Relaxed structures from a DFT study of In on Cu's site at the 1/2⟨110⟩ edge dislocation in Cu (Fm-3m)

They can include metastable forms and reference structures, such as a clean host or a free molecule. Learned potentials proposed many of the starting structures, and made any amorphous part.

The defect in the dipole's cell (Cu743In), relaxed in PBEsol with the first 506 atoms held:
744
Lattice="39.2928 0 0 0.0652 24.6673 2.1821 0 0 8.7284" pbc="T T T"
Cu 5.089 1.185 0.643
Cu 7.713 1.241 0.63
Cu 12.999 1.242 0.629
Cu 15.63 1.194 0.639
Cu 10.354 1.254 0.627
Cu 18.799 7.198 0.646
Cu 23.487 0.863 0.704
Cu 20.872 0.974 0.684
Cu 18.251 1.096 0.66
Cu 4.413 7.314 0.707
Cu 16.393 7.328 0.745
Cu 6.801 7.376 0.841
Cu 14.007 7.36 0.882
Cu 9.194 7.347 0.952
Cu 11.606 7.337 0.968
Cu 11.69 3.262 1.247
Cu 1.09 3.043 1.344
Cu 19.637 3.057 1.338
Cu 3.714 3.163 1.313
Cu 6.355 3.248 1.277
Cu 14.358 3.248 1.267
Cu 17.007 3.177 1.303
Cu 9.016 3.266 1.251
Cu 25.071 9.005 1.345
Cu 27.552 8.967 1.328
Cu 30.038 8.955 1.322
Cu 32.524 8.962 1.328
Cu 35.009 8.998 1.342
Cu 27.433 2.8 1.384
Cu 22.25 2.94 1.364
Cu 24.846 2.852 1.379
Cu 22.6 9.085 1.366
Cu 37.483 9.075 1.36
Cu 0.648 9.191 1.385
Cu 20.147 9.207 1.397
Cu 3.089 9.328 1.43
Cu 17.708 9.346 1.448
Cu 22.742 15.31 1.433
Cu 5.526 9.432 1.498
Cu 15.269 9.433 1.52
Cu 20.303 15.45 1.482
Cu 5.437 15.64 1.531
Cu 15.375 15.643 1.532
Cu 17.848 15.568 1.511
Cu 7.921 15.679 1.546
Cu 12.893 15.679 1.548
Cu 10.399 9.442 1.607
Cu 12.832 9.444 1.587
Cu 7.966 9.455 1.571
Cu 10.407 15.689 1.554
Cu 10.356 5.27 1.825
Cu 13.034 5.269 1.841
Cu 4.961 5.233 1.935
Cu 15.742 5.24 1.909
Cu 7.671 5.276 1.856
Cu 21.044 5.02 2.031
Cu 38.989 5.01 2.039
Cu 2.3 5.124 2.001
Cu 18.425 5.138 1.986
Cu 28.745 4.833 2.072
Cu 31.298 4.831 2.073
Cu 23.625 4.925 2.056
Cu 26.189 4.862 2.068
Cu 33.853 4.858 2.071
Cu 36.414 4.918 2.061
Cu 23.883 11.112 2.106
Cu 26.346 11.054 2.075
Cu 21.429 11.22 2.137
Cu 24.061 17.325 2.143
Cu 1.818 11.341 2.164
Cu 18.982 11.357 2.171
Cu 4.266 11.46 2.203
Cu 6.72 11.522 2.248
Cu 16.533 11.468 2.212
Cu 21.652 17.459 2.234
Cu 24.803 23.457 2.235
Cu 22.181 23.559 2.213
Cu 19.561 23.681 2.189
Cu 3.9 23.779 2.171
Cu 16.947 23.789 2.17
Cu 6.506 23.856 2.16
Cu 9.114 23.892 2.158
Cu 11.727 23.894 2.159
Cu 14.338 23.862 2.16
Cu 9.175 11.532 2.286
Cu 11.625 11.528 2.291
Cu 14.078 11.518 2.26
Cu 19.193 17.585 2.266
Cu 6.636 17.729 2.274
Cu 14.188 17.732 2.275
Cu 16.699 17.677 2.273
Cu 9.154 17.755 2.276
Cu 11.671 17.755 2.277
Cu 3.779 1.138 2.835
Cu 6.399 1.22 2.817
Cu 14.316 1.224 2.814
Cu 16.941 1.15 2.831
Cu 9.031 1.251 2.81
Cu 11.678 1.251 2.809
Cu 24.998 6.94 2.784
Cu 27.512 6.899 2.781
Cu 30.03 6.886 2.78
Cu 32.547 6.896 2.782
Cu 35.064 6.934 2.784
Cu 22.495 7.017 2.787
Cu 37.572 7.008 2.784
Cu 0.765 7.115 2.794
Cu 20.02 7.13 2.805
Cu 3.209 7.248 2.841
Cu 25.143 13.148 2.826
Cu 24.791 0.82 2.893
Cu 22.18 0.915 2.877
Cu 19.562 1.036 2.854
Cu 17.591 7.269 2.869
Cu 22.69 13.235 2.871
Cu 20.244 13.369 2.907
Cu 3.01 13.484 2.937
Cu 17.794 13.494 2.938
Cu 5.608 7.36 2.953
Cu 15.2 7.36 2.996
Cu 5.47 13.57 2.965
Cu 7.936 13.607 2.993
Cu 10.403 13.612 3.007
Cu 12.869 13.604 2.997
Cu 15.334 13.572 2.97
Cu 20.692 19.578 3.042
Cu 18.099 19.684 3.009
Cu 5.306 19.753 2.991
Cu 7.864 19.8 2.985
Cu 10.417 19.815 2.985
Cu 12.971 19.803 2.987
Cu 15.529 19.76 2.993
Cu 12.81 7.347 3.118
Cu 7.995 7.365 3.088
Cu 23.334 19.458 3.099
Cu 10.399 7.336 3.155
Cu 7.683 3.263 3.444
Cu 10.353 3.264 3.428
Cu 13.026 3.259 3.437
Cu 20.946 2.996 3.534
Cu 2.4 3.104 3.512
Cu 18.324 3.12 3.504
Cu 5.032 3.214 3.477
Cu 15.685 3.222 3.467
Cu 23.833 9.04 3.537
Cu 26.311 8.982 3.518
Cu 28.795 8.958 3.506
Cu 31.281 8.956 3.506
Cu 33.767 8.975 3.517
Cu 36.248 9.031 3.533
Cu 26.14 2.821 3.565
Cu 23.549 2.892 3.555
Cu 21.371 9.142 3.562
Cu 38.715 9.129 3.553
Cu 1.87 9.259 3.587
Cu 18.926 9.278 3.602
Cu 4.307 9.389 3.643
Cu 23.96 15.253 3.582
Cu 21.523 15.38 3.643
Cu 14.05 9.445 3.74
Cu 16.489 9.4 3.664
Cu 6.747 9.452 3.719
Cu 19.077 15.513 3.68
Cu 4.199 15.605 3.705
Cu 16.613 15.611 3.704
Cu 6.678 15.664 3.721
Cu 9.164 15.687 3.733
Cu 11.65 15.686 3.735
Cu 14.135 15.665 3.723
Cu 22.108 21.536 3.732
Cu 19.487 21.659 3.703
Cu 6.545 21.821 3.673
Cu 14.296 21.827 3.674
Cu 16.885 21.76 3.683
Cu 9.128 21.856 3.671
Cu 11.711 21.858 3.672
Cu 9.183 9.448 3.778
Cu 11.615 9.441 3.786
Cu 9.018 5.274 4.016
Cu 11.693 5.269 4.009
Cu 17.093 5.196 4.133
Cu 6.315 5.265 4.074
Cu 14.385 5.262 4.051
Cu 24.909 4.889 4.246
Cu 35.132 4.884 4.25
Cu 22.338 4.968 4.228
Cu 37.699 4.961 4.234
Cu 0.993 5.065 4.204
Cu 19.741 5.077 4.194
Cu 3.622 5.183 4.154
Cu 27.579 11.041 4.244
Cu 27.468 4.844 4.253
Cu 30.021 4.828 4.255
Cu 32.575 4.841 4.255
Cu 25.114 11.077 4.273
Cu 22.654 11.16 4.304
Cu 20.205 11.288 4.336
Cu 5.203 23.822 4.347
Cu 15.642 23.831 4.346
Cu 7.809 23.879 4.34
Cu 10.42 23.897 4.341
Cu 13.033 23.882 4.341
Cu 3.041 11.406 4.365
Cu 17.758 11.419 4.373
Cu 5.492 11.499 4.407
Cu 15.305 11.501 4.418
Cu 22.862 17.388 4.38
Cu 20.428 17.526 4.438
Cu 23.492 23.503 4.407
Cu 20.87 23.62 4.383
Cu 18.253 23.739 4.361
Cu 7.948 11.531 4.452
Cu 10.4 11.53 4.475
Cu 12.851 11.526 4.461
Cu 17.949 17.636 4.453
Cu 5.379 17.704 4.455
Cu 7.895 17.745 4.457
Cu 12.93 17.747 4.459
Cu 15.445 17.709 4.456
Cu 10.413 17.758 4.459
Cu 20.872 0.974 5.048
Cu 18.251 1.096 5.024
Cu 5.089 1.185 5.007
Cu 7.713 1.241 4.994
Cu 12.999 1.242 4.993
Cu 15.63 1.194 5.003
Cu 10.354 1.254 4.991
Cu 26.254 6.915 4.964
Cu 28.771 6.889 4.962
Cu 31.288 6.888 4.963
Cu 33.806 6.911 4.966
Cu 23.744 6.974 4.967
Cu 36.32 6.966 4.966
Cu 21.253 7.069 4.975
Cu 38.819 7.058 4.969
Cu 1.993 7.179 4.992
Cu 18.799 7.198 5.011
Cu 23.916 13.183 5.031
Cu 23.487 0.863 5.068
Cu 4.413 7.314 5.071
Cu 16.393 7.328 5.109
Cu 21.467 13.3 5.072
Cu 19.02 13.436 5.105
Cu 4.239 13.533 5.133
Cu 16.565 13.54 5.136
Cu 6.801 7.376 5.206
Cu 14.007 7.36 5.246
Cu 6.703 13.594 5.162
Cu 9.17 13.612 5.185
Cu 11.636 13.61 5.187
Cu 14.101 13.593 5.167
Cu 22.005 19.517 5.248
Cu 19.391 19.634 5.205
Cu 16.812 19.727 5.182
Cu 6.586 19.781 5.169
Cu 9.141 19.811 5.166
Cu 11.694 19.812 5.167
Cu 14.249 19.785 5.171
Cu 9.194 7.347 5.316
Cu 11.606 7.337 5.332
Cu 6.355 3.248 5.641
Cu 14.358 3.248 5.632
Cu 9.016 3.266 5.615
Cu 11.69 3.262 5.612
Cu 27.433 2.8 5.749
Cu 22.25 2.94 5.728
Cu 24.846 2.852 5.743
Cu 1.09 3.043 5.708
Cu 19.637 3.057 5.702
Cu 3.714 3.163 5.677
Cu 17.007 3.177 5.668
Cu 25.071 9.005 5.709
Cu 27.552 8.967 5.693
Cu 30.038 8.955 5.686
Cu 32.524 8.962 5.692
Cu 35.009 8.998 5.707
Cu 22.6 9.085 5.73
Cu 37.483 9.075 5.724
Cu 0.648 9.191 5.75
Cu 20.147 9.207 5.761
Cu 3.089 9.328 5.794
Cu 17.708 9.346 5.812
Cu 22.742 15.31 5.798
Cu 20.303 15.45 5.846
Cu 5.526 9.432 5.862
Cu 15.269 9.433 5.884
Cu 7.966 9.455 5.936
Cu 5.437 15.64 5.896
Cu 15.375 15.643 5.896
Cu 17.848 15.568 5.875
Cu 7.921 15.679 5.91
Cu 10.407 15.689 5.918
Cu 12.893 15.679 5.912
Cu 23.424 21.477 5.933
Cu 20.795 21.598 5.898
Cu 18.184 21.713 5.874
Cu 5.251 21.791 5.859
Cu 7.837 21.843 5.854
Cu 13.003 21.847 5.855
Cu 15.589 21.798 5.86
Cu 10.42 21.861 5.854
Cu 10.399 9.442 5.971
Cu 12.832 9.444 5.951
Cu 7.671 5.276 6.22
Cu 10.356 5.27 6.189
Cu 13.034 5.268 6.205
Cu 18.425 5.138 6.35
Cu 4.961 5.233 6.299
Cu 15.742 5.24 6.273
Cu 28.745 4.833 6.436
Cu 31.298 4.831 6.437
Cu 23.625 4.925 6.421
Cu 26.189 4.862 6.432
Cu 33.853 4.858 6.435
Cu 36.414 4.918 6.425
Cu 21.044 5.02 6.395
Cu 38.989 5.01 6.403
Cu 2.3 5.124 6.365
Cu 26.346 11.054 6.439
Cu 23.883 11.112 6.471
Cu 21.429 11.22 6.501
Cu 1.818 11.341 6.528
Cu 18.982 11.357 6.535
Cu 24.061 17.325 6.507
Cu 3.9 23.779 6.536
Cu 16.947 23.789 6.534
Cu 6.506 23.856 6.524
Cu 9.114 23.892 6.523
Cu 11.727 23.894 6.523
Cu 14.338 23.862 6.525
Cu 4.266 11.46 6.567
Cu 6.72 11.522 6.612
Cu 9.175 11.532 6.65
Cu 14.078 11.518 6.624
Cu 16.533 11.468 6.577
Cu 21.652 17.459 6.599
Cu 19.193 17.585 6.631
Cu 6.636 17.729 6.638
Cu 14.188 17.732 6.639
Cu 16.699 17.677 6.637
Cu 9.154 17.755 6.641
Cu 11.671 17.755 6.642
Cu 24.803 23.457 6.599
Cu 22.181 23.559 6.577
Cu 19.561 23.681 6.553
Cu 11.625 11.528 6.655
Cu 24.998 6.94 7.148
Cu 27.512 6.899 7.145
Cu 30.03 6.886 7.144
Cu 32.547 6.896 7.146
Cu 35.064 6.934 7.148
Cu 37.572 7.008 7.148
Cu 22.18 0.915 7.241
Cu 19.562 1.036 7.218
Cu 3.779 1.138 7.199
Cu 6.399 1.22 7.181
Cu 14.316 1.224 7.178
Cu 16.941 1.15 7.195
Cu 9.031 1.251 7.173
Cu 11.678 1.251 7.173
Cu 22.495 7.017 7.151
Cu 0.765 7.115 7.157
Cu 20.02 7.13 7.168
Cu 3.209 7.248 7.204
Cu 17.591 7.269 7.233
Cu 25.143 13.148 7.19
Cu 22.69 13.235 7.235
Cu 24.791 0.82 7.256
Cu 5.608 7.36 7.316
Cu 20.244 13.369 7.271
Cu 3.01 13.484 7.302
Cu 17.794 13.494 7.303
Cu 5.47 13.57 7.33
Cu 15.334 13.572 7.334
Cu 7.864 19.8 7.349
Cu 10.417 19.815 7.349
Cu 15.2 7.36 7.36
Cu 7.936 13.607 7.357
Cu 10.403 13.612 7.371
Cu 12.869 13.604 7.362
Cu 20.692 19.578 7.406
Cu 18.099 19.684 7.374
Cu 5.306 19.753 7.355
Cu 12.971 19.803 7.351
Cu 15.529 19.76 7.357
Cu 10.399 7.336 7.519
Cu 12.809 7.347 7.482
Cu 7.995 7.365 7.452
Cu 23.334 19.458 7.463
Cu 5.032 3.214 7.841
Cu 15.685 3.222 7.83
Cu 7.683 3.263 7.808
Cu 10.353 3.264 7.792
Cu 13.026 3.259 7.801
Cu 26.14 2.821 7.929
Cu 23.549 2.892 7.919
Cu 20.946 2.996 7.898
Cu 2.4 3.104 7.875
Cu 18.324 3.12 7.868
Cu 23.833 9.04 7.901
Cu 26.311 8.982 7.882
Cu 28.795 8.958 7.869
Cu 31.281 8.956 7.869
Cu 33.767 8.975 7.881
Cu 36.248 9.031 7.896
Cu 21.371 9.142 7.926
Cu 38.715 9.129 7.917
Cu 23.96 15.253 7.947
Cu 1.87 9.259 7.951
Cu 18.926 9.278 7.965
Cu 4.307 9.389 8.007
Cu 16.489 9.4 8.028
Cu 21.523 15.379 8.007
Cu 19.077 15.513 8.045
Cu 6.545 21.821 8.037
Cu 14.296 21.827 8.038
Cu 16.885 21.76 8.048
Cu 9.128 21.856 8.036
Cu 11.711 21.858 8.036
Cu 9.183 9.448 8.142
Cu 14.05 9.445 8.104
Cu 6.747 9.452 8.083
Cu 4.199 15.605 8.07
Cu 16.613 15.611 8.069
Cu 6.678 15.664 8.086
Cu 9.164 15.687 8.098
Cu 11.65 15.686 8.099
Cu 14.135 15.665 8.088
Cu 22.108 21.536 8.097
Cu 19.487 21.659 8.067
Cu 11.615 9.441 8.15
Cu 6.315 5.265 8.438
Cu 9.018 5.274 8.38
Cu 11.693 5.269 8.373
Cu 14.385 5.262 8.414
Cu 3.622 5.183 8.518
Cu 17.093 5.196 8.497
Cu 27.468 4.844 8.616
Cu 30.021 4.828 8.618
Cu 32.575 4.841 8.619
Cu 24.909 4.889 8.609
Cu 35.132 4.884 8.613
Cu 22.338 4.968 8.592
Cu 37.699 4.961 8.597
Cu 0.993 5.065 8.568
Cu 19.741 5.077 8.558
Cu 27.579 11.041 8.608
Cu 25.114 11.077 8.637
Cu 22.654 11.16 8.668
Cu 20.205 11.288 8.699
Cu 3.041 11.406 8.729
Cu 17.758 11.419 8.737
Cu 22.862 17.388 8.744
Cu 20.87 23.62 8.748
Cu 18.253 23.739 8.725
Cu 5.203 23.822 8.711
Cu 15.642 23.831 8.711
Cu 7.809 23.879 8.705
Cu 10.42 23.897 8.706
Cu 13.033 23.882 8.706
Cu 5.492 11.499 8.771
Cu 7.948 11.531 8.816
Cu 10.4 11.53 8.839
Cu 12.851 11.526 8.825
Cu 15.305 11.501 8.782
Cu 20.428 17.526 8.803
Cu 17.949 17.636 8.818
Cu 5.379 17.704 8.82
Cu 7.895 17.745 8.822
Cu 12.93 17.747 8.823
Cu 15.445 17.709 8.821
Cu 10.413 17.758 8.824
Cu 23.492 23.503 8.771
Cu 26.254 6.915 9.328
Cu 28.771 6.889 9.326
Cu 31.288 6.888 9.327
Cu 33.806 6.911 9.329
Cu 23.744 6.974 9.331
Cu 36.32 6.966 9.33
Cu 21.253 7.069 9.338
Cu 38.819 7.058 9.332
Cu 1.993 7.179 9.356
Cu 23.916 13.183 9.396
Cu 21.467 13.3 9.436
Cu 19.02 13.436 9.47
Cu 4.239 13.533 9.498
Cu 16.565 13.54 9.501
Cu 6.703 13.594 9.527
Cu 9.17 13.612 9.549
Cu 14.101 13.593 9.532
Cu 16.812 19.727 9.546
Cu 6.586 19.781 9.534
Cu 9.141 19.811 9.531
Cu 11.694 19.812 9.532
Cu 14.249 19.785 9.536
Cu 11.636 13.61 9.552
Cu 22.005 19.517 9.613
Cu 19.391 19.634 9.57
Cu 18.184 21.713 10.239
Cu 5.251 21.791 10.224
Cu 7.837 21.843 10.218
Cu 13.003 21.847 10.22
Cu 15.589 21.798 10.224
Cu 10.42 21.861 10.219
Cu 23.424 21.477 10.297
Cu 20.795 21.598 10.263
Cu 26.094 0.789 0.714
Cu 28.706 0.753 0.713
Cu 31.316 0.758 0.708
Cu 33.926 0.791 0.704
Cu 36.536 0.867 0.696
Cu 39.146 0.967 0.683
Cu 2.471 1.084 0.664
Cu 30.015 2.786 1.383
Cu 32.598 2.801 1.382
Cu 35.183 2.851 1.377
Cu 37.777 2.935 1.364
Cu 25.178 15.215 1.363
Cu 34.928 15.173 1.375
Cu 37.364 15.3 1.444
Cu 0.509 15.441 1.486
Cu 2.965 15.558 1.513
Cu 28.839 17.301 1.918
Cu 31.248 17.296 1.916
Cu 33.628 17.161 1.993
Cu 26.445 17.279 2.011
Cu 28.811 11.033 2.053
Cu 31.275 11.025 2.054
Cu 33.744 11.037 2.077
Cu 36.211 11.095 2.105
Cu 38.666 11.206 2.13
Cu 36.036 17.308 2.167
Cu 38.459 17.454 2.245
Cu 27.426 23.408 2.247
Cu 30.073 23.391 2.238
Cu 32.712 23.411 2.229
Cu 35.348 23.468 2.215
Cu 37.968 23.558 2.203
Cu 1.293 23.674 2.19
Cu 1.632 17.574 2.267
Cu 4.126 17.668 2.271
Cu 27.596 13.117 2.781
Cu 30.047 13.111 2.764
Cu 32.497 13.094 2.787
Cu 34.957 13.117 2.833
Cu 27.395 0.77 2.898
Cu 30.002 0.761 2.898
Cu 32.623 0.768 2.888
Cu 35.23 0.822 2.882
Cu 37.847 0.92 2.877
Cu 1.165 1.028 2.858
Cu 37.412 13.218 2.871
Cu 0.562 13.358 2.906
Cu 0.185 19.571 3.03
Cu 2.751 19.674 3.004
Cu 36.903 19.459 3.063
Cu 26.023 19.383 3.177
Cu 28.698 19.374 3.226
Cu 31.317 19.376 3.235
In 34.105 19.376 3.179
Cu 39.079 2.989 3.538
Cu 26.398 15.198 3.507
Cu 28.833 15.198 3.456
Cu 31.265 15.192 3.457
Cu 33.699 15.151 3.521
Cu 28.722 2.793 3.567
Cu 31.308 2.789 3.566
Cu 33.89 2.82 3.563
Cu 36.478 2.888 3.554
Cu 36.15 15.218 3.593
Cu 38.582 15.373 3.649
Cu 1.735 15.503 3.684
Cu 38.068 21.546 3.724
Cu 1.373 21.654 3.702
Cu 3.962 21.752 3.684
Cu 24.739 21.431 3.77
Cu 27.385 21.39 3.801
Cu 30.034 21.396 3.808
Cu 32.654 21.445 3.815
Cu 35.479 21.491 3.767
Cu 27.64 17.288 4.137
Cu 30.046 17.303 4.088
Cu 30.044 11.031 4.233
Cu 32.51 11.03 4.247
Cu 32.454 17.264 4.151
Cu 34.978 11.059 4.274
Cu 37.44 11.146 4.3
Cu 0.596 11.274 4.329
Cu 34.868 17.182 4.32
Cu 25.254 17.287 4.26
Cu 37.252 17.386 4.401
Cu 0.398 17.518 4.443
Cu 26.11 23.428 4.425
Cu 28.736 23.405 4.431
Cu 31.364 23.424 4.429
Cu 34.032 23.431 4.401
Cu 36.68 23.528 4.401
Cu 39.286 23.621 4.382
Cu 2.6 23.731 4.363
Cu 2.878 17.626 4.452
Cu 28.822 13.113 4.949
Cu 39.149 0.969 5.05
Cu 2.473 1.085 5.03
Cu 26.37 13.127 4.984
Cu 31.274 13.11 4.953
Cu 33.727 13.104 4.994
Cu 36.184 13.162 5.037
Cu 31.321 0.748 5.071
Cu 26.091 0.79 5.08
Cu 28.7 0.758 5.081
Cu 33.927 0.781 5.064
Cu 36.531 0.856 5.058
Cu 38.631 13.29 5.071
Cu 1.785 13.424 5.105
Cu 38.177 19.516 5.231
Cu 1.467 19.625 5.199
Cu 4.03 19.718 5.179
Cu 24.674 19.411 5.319
Cu 27.369 19.374 5.391
Cu 30.022 19.375 5.419
Cu 35.561 19.389 5.354
Cu 32.646 19.368 5.466
Cu 30.048 15.197 5.631
Cu 30.018 2.782 5.747
Cu 32.6 2.796 5.745
Cu 35.183 2.846 5.74
Cu 37.775 2.932 5.728
Cu 25.179 15.215 5.727
Cu 27.616 15.195 5.657
Cu 32.484 15.185 5.668
Cu 34.924 15.175 5.758
Cu 37.361 15.3 5.807
Cu 0.508 15.442 5.85
Cu 2.964 15.558 5.877
Cu 34.08 21.373 5.925
Cu 36.758 21.485 5.924
Cu 0.074 21.599 5.896
Cu 2.667 21.706 5.875
Cu 26.061 21.401 5.97
Cu 28.709 21.39 5.993
Cu 31.357 21.397 5.993
Cu 28.838 17.299 6.282
Cu 31.248 17.293 6.283
Cu 28.81 11.032 6.417
Cu 31.277 11.03 6.418
Cu 33.744 11.041 6.442
Cu 26.445 17.278 6.375
Cu 33.651 17.263 6.393
Cu 36.21 11.098 6.47
Cu 38.665 11.208 6.495
Cu 36.048 17.301 6.547
Cu 38.463 17.455 6.611
Cu 1.633 17.575 6.632
Cu 4.127 17.668 6.636
Cu 27.42 23.411 6.613
Cu 30.055 23.403 6.615
Cu 32.718 23.393 6.58
Cu 35.345 23.448 6.568
Cu 37.977 23.561 6.574
Cu 1.297 23.676 6.557
Cu 27.596 13.117 7.145
Cu 30.045 13.107 7.126
Cu 35.229 0.818 7.245
Cu 37.836 0.908 7.235
Cu 1.162 1.026 7.222
Cu 32.499 13.106 7.151
Cu 34.957 13.126 7.202
Cu 37.409 13.223 7.236
Cu 30.016 0.745 7.255
Cu 27.398 0.767 7.263
Cu 32.624 0.763 7.252
Cu 0.561 13.359 7.271
Cu 36.872 19.45 7.439
Cu 0.179 19.571 7.394
Cu 2.75 19.674 7.369
Cu 26.024 19.383 7.542
Cu 34.121 19.371 7.526
Cu 28.703 19.373 7.592
Cu 31.345 19.366 7.601
Cu 28.83 15.197 7.819
Cu 31.258 15.184 7.82
Cu 28.726 2.787 7.929
Cu 31.308 2.787 7.928
Cu 33.89 2.82 7.925
Cu 36.478 2.887 7.917
Cu 39.076 2.985 7.9
Cu 26.398 15.198 7.871
Cu 33.701 15.177 7.889
Cu 36.145 15.234 7.966
Cu 38.579 15.375 8.013
Cu 1.734 15.503 8.047
Cu 3.961 21.752 8.048
Cu 24.74 21.431 8.134
Cu 32.737 21.37 8.116
Cu 35.414 21.423 8.084
Cu 38.056 21.537 8.089
Cu 1.37 21.653 8.068
Cu 27.386 21.389 8.167
Cu 30.046 21.386 8.176
Cu 27.638 17.288 8.501
Cu 30.041 17.3 8.451
Cu 32.445 17.259 8.493
Cu 30.042 11.026 8.596
Cu 32.51 11.029 8.609
Cu 34.979 11.06 8.638
Cu 25.253 17.287 8.624
Cu 34.839 17.267 8.643
Cu 37.441 11.146 8.663
Cu 0.597 11.274 8.693
Cu 39.279 23.615 8.747
Cu 2.599 23.73 8.728
Cu 37.243 17.385 8.767
Cu 0.396 17.517 8.806
Cu 2.876 17.625 8.817
Cu 26.11 23.428 8.791
Cu 28.743 23.399 8.796
Cu 31.401 23.387 8.776
Cu 34.032 23.425 8.754
Cu 36.653 23.498 8.752
Cu 26.369 13.127 9.348
Cu 28.82 13.112 9.314
Cu 31.267 13.096 9.314
Cu 33.727 13.101 9.355
Cu 36.188 13.161 9.401
Cu 38.633 13.289 9.435
Cu 1.785 13.424 9.469
Cu 4.03 19.717 9.543
Cu 35.563 19.405 9.592
Cu 38.178 19.512 9.592
Cu 1.466 19.624 9.561
Cu 24.673 19.411 9.684
Cu 32.701 19.355 9.683
Cu 27.37 19.374 9.754
Cu 30.032 19.372 9.779
Cu 32.466 15.149 10.022
Cu 27.614 15.196 10.023
Cu 30.042 15.196 9.995
Cu 2.667 21.705 10.239
Cu 26.061 21.4 10.334
Cu 31.399 21.376 10.335
Cu 34.08 21.43 10.253
Cu 36.738 21.482 10.272
Cu 0.068 21.596 10.259
Cu 28.718 21.385 10.354
